Relaxed structures: P63/mmc C(0001) on P-3m1 SnS2(0001)

9 cells of C(0001) on 4 of SnS2(0001), with [2-1-10] along [11-20]; the film is strained by −0.5% and −0.5% in the plane and +0.3% along its normal. The learned potential PET-MAD placed the film on the substrate, for up to three pairs of terminations. DFT then relaxed up to 6 Å on each side of the interface, with the rest of the substrate held and the rest of the film rigid, and the same atoms of each slab alone.

The interface (C72S32Sn16), relaxed in r2SCAN+rVV10:
120
Lattice="7.3279 0 0 -3.6639 6.3461 0 0 0 48" pbc="T T F"
S 1.834 1.06 6.734
S 5.498 1.06 6.734
S 0.002 4.234 6.734
S 3.666 4.234 6.734
Sn 0.002 0.003 8.198
Sn 3.666 0.003 8.198
Sn -1.83 3.176 8.198
Sn 1.834 3.176 8.198
S 0 2.118 9.662
S 3.664 2.118 9.662
S -1.832 5.291 9.662
S 1.832 5.291 9.662
S 1.832 1.058 12.659
S 5.496 1.058 12.659
S 0 4.231 12.659
S 3.664 4.231 12.659
Sn 0 0 14.123
Sn 3.664 0 14.123
Sn -1.832 3.173 14.123
Sn 1.832 3.173 14.123
S 0 2.115 15.586
S 3.664 2.115 15.586
S -1.832 5.288 15.586
S 1.832 5.288 15.586
S 1.832 1.058 18.587
S 5.496 1.058 18.587
S 0 4.231 18.587
S 3.664 4.231 18.587
Sn 0 0 20.051
Sn 3.664 0 20.051
Sn -1.832 3.173 20.051
Sn 1.832 3.173 20.051
S 0 2.115 21.514
S 3.664 2.115 21.514
S -1.832 5.288 21.514
S 1.832 5.288 21.514
S 1.833 1.062 24.545
S 5.494 1.062 24.541
S 3.661 4.231 24.541
S 0.002 4.233 24.551
Sn 0 0.003 26.005
Sn 3.665 0.004 26.009
Sn -1.833 3.175 26.01
Sn 1.834 3.173 26.012
S 0 2.118 27.484
S 3.666 2.116 27.481
S -1.831 5.292 27.475
S 1.832 5.289 27.475
C -0.086 0.355 30.847
C 6.021 1.06 30.846
C 2.358 0.353 30.863
C 4.799 0.354 30.858
C 1.136 1.059 30.85
C 3.578 1.059 30.863
C -1.308 2.471 30.853
C 1.136 2.47 30.854
C 3.578 2.469 30.87
C -0.085 3.175 30.855
C 2.357 3.175 30.867
C 4.798 3.175 30.868
C -2.529 4.584 30.871
C -0.086 4.584 30.868
C 2.356 4.585 30.867
C -1.308 5.289 30.874
C 1.135 5.29 30.866
C 3.578 5.291 30.862
C -0.068 0.357 34.217
C 2.375 0.357 34.218
C 4.818 0.357 34.218
C -0.068 1.767 34.218
C 2.375 1.767 34.218
C 4.817 1.767 34.219
C -1.289 2.472 34.218
C 1.153 2.472 34.218
C 3.596 2.473 34.218
C -1.289 3.882 34.217
C 1.153 3.882 34.218
C 3.596 3.883 34.218
C -2.51 4.587 34.216
C -0.068 4.588 34.218
C 2.375 4.587 34.218
C -2.51 5.998 34.217
C -0.068 5.998 34.218
C 2.375 5.998 34.216
C -0.089 0.379 37.56
C 2.353 0.379 37.56
C 4.796 0.379 37.56
C 1.132 1.084 37.56
C 3.575 1.084 37.56
C 6.017 1.084 37.56
C -1.311 2.495 37.56
C 1.132 2.495 37.56
C 3.575 2.495 37.56
C -0.089 3.2 37.56
C 2.353 3.2 37.56
C 4.796 3.2 37.56
C -2.532 4.61 37.56
C -0.089 4.61 37.56
C 2.353 4.61 37.56
C -1.311 5.315 37.56
C 1.132 5.315 37.56
C 3.575 5.315 37.56
C -0.103 0.376 41.07
C 2.339 0.376 41.07
C 4.782 0.376 41.07
C -0.103 1.786 41.07
C 2.34 1.786 41.07
C 4.782 1.786 41.07
C -1.325 2.491 41.07
C 1.118 2.491 41.07
C 3.561 2.491 41.07
C -1.325 3.901 41.07
C 1.118 3.901 41.07
C 3.561 3.901 41.07
C -2.546 4.606 41.07
C -0.103 4.606 41.07
C 2.339 4.606 41.07
C -2.546 6.017 41.07
C -0.103 6.017 41.07
C 2.339 6.017 41.07

The strained slab of P63/mmc C(0001) alone (C72), relaxed in r2SCAN+rVV10:
72
Lattice="7.3279 0 0 -3.6639 6.3461 0 0 0 24" pbc="T T F"
C -0.099 0.348 6.806
C 2.344 0.349 6.806
C 4.786 0.349 6.806
C 1.122 1.054 6.806
C 3.565 1.054 6.806
C 6.008 1.054 6.806
C -1.321 2.464 6.806
C 1.121 2.464 6.806
C 3.564 2.465 6.806
C -0.1 3.17 6.806
C 2.342 3.169 6.806
C 4.785 3.17 6.805
C -2.541 4.58 6.806
C -0.099 4.58 6.806
C 2.344 4.579 6.806
C -1.32 5.285 6.805
C 1.123 5.285 6.806
C 3.565 5.284 6.806
C -0.057 0.372 10.273
C 2.386 0.372 10.273
C 4.828 0.372 10.273
C -0.057 1.782 10.273
C 2.386 1.783 10.274
C 4.828 1.782 10.273
C -1.278 2.487 10.273
C 1.165 2.487 10.273
C 3.607 2.488 10.274
C -1.279 3.897 10.274
C 1.164 3.898 10.273
C 3.607 3.898 10.273
C -2.5 4.603 10.273
C -0.057 4.603 10.274
C 2.385 4.603 10.273
C -2.499 6.013 10.273
C -0.057 6.013 10.273
C 2.385 6.013 10.273
C -0.037 0.372 13.735
C 2.405 0.372 13.735
C 4.848 0.372 13.735
C 1.184 1.077 13.735
C 3.627 1.077 13.735
C 6.069 1.077 13.735
C -1.258 2.488 13.735
C 1.184 2.488 13.735
C 3.627 2.488 13.735
C -0.037 3.193 13.735
C 2.405 3.193 13.735
C 4.848 3.193 13.735
C -2.48 4.603 13.735
C -0.037 4.603 13.735
C 2.405 4.603 13.735
C -1.259 5.308 13.735
C 1.184 5.308 13.735
C 3.627 5.308 13.735
C -0.051 0.369 17.246
C 2.391 0.369 17.246
C 4.834 0.369 17.246
C -0.051 1.779 17.246
C 2.392 1.779 17.246
C 4.834 1.779 17.246
C -1.272 2.484 17.246
C 1.17 2.484 17.246
C 3.613 2.484 17.246
C -1.272 3.895 17.246
C 1.17 3.895 17.246
C 3.613 3.895 17.246
C -2.494 4.6 17.246
C -0.051 4.6 17.246
C 2.392 4.6 17.246
C -2.494 6.01 17.246
C -0.051 6.01 17.246
C 2.392 6.01 17.246
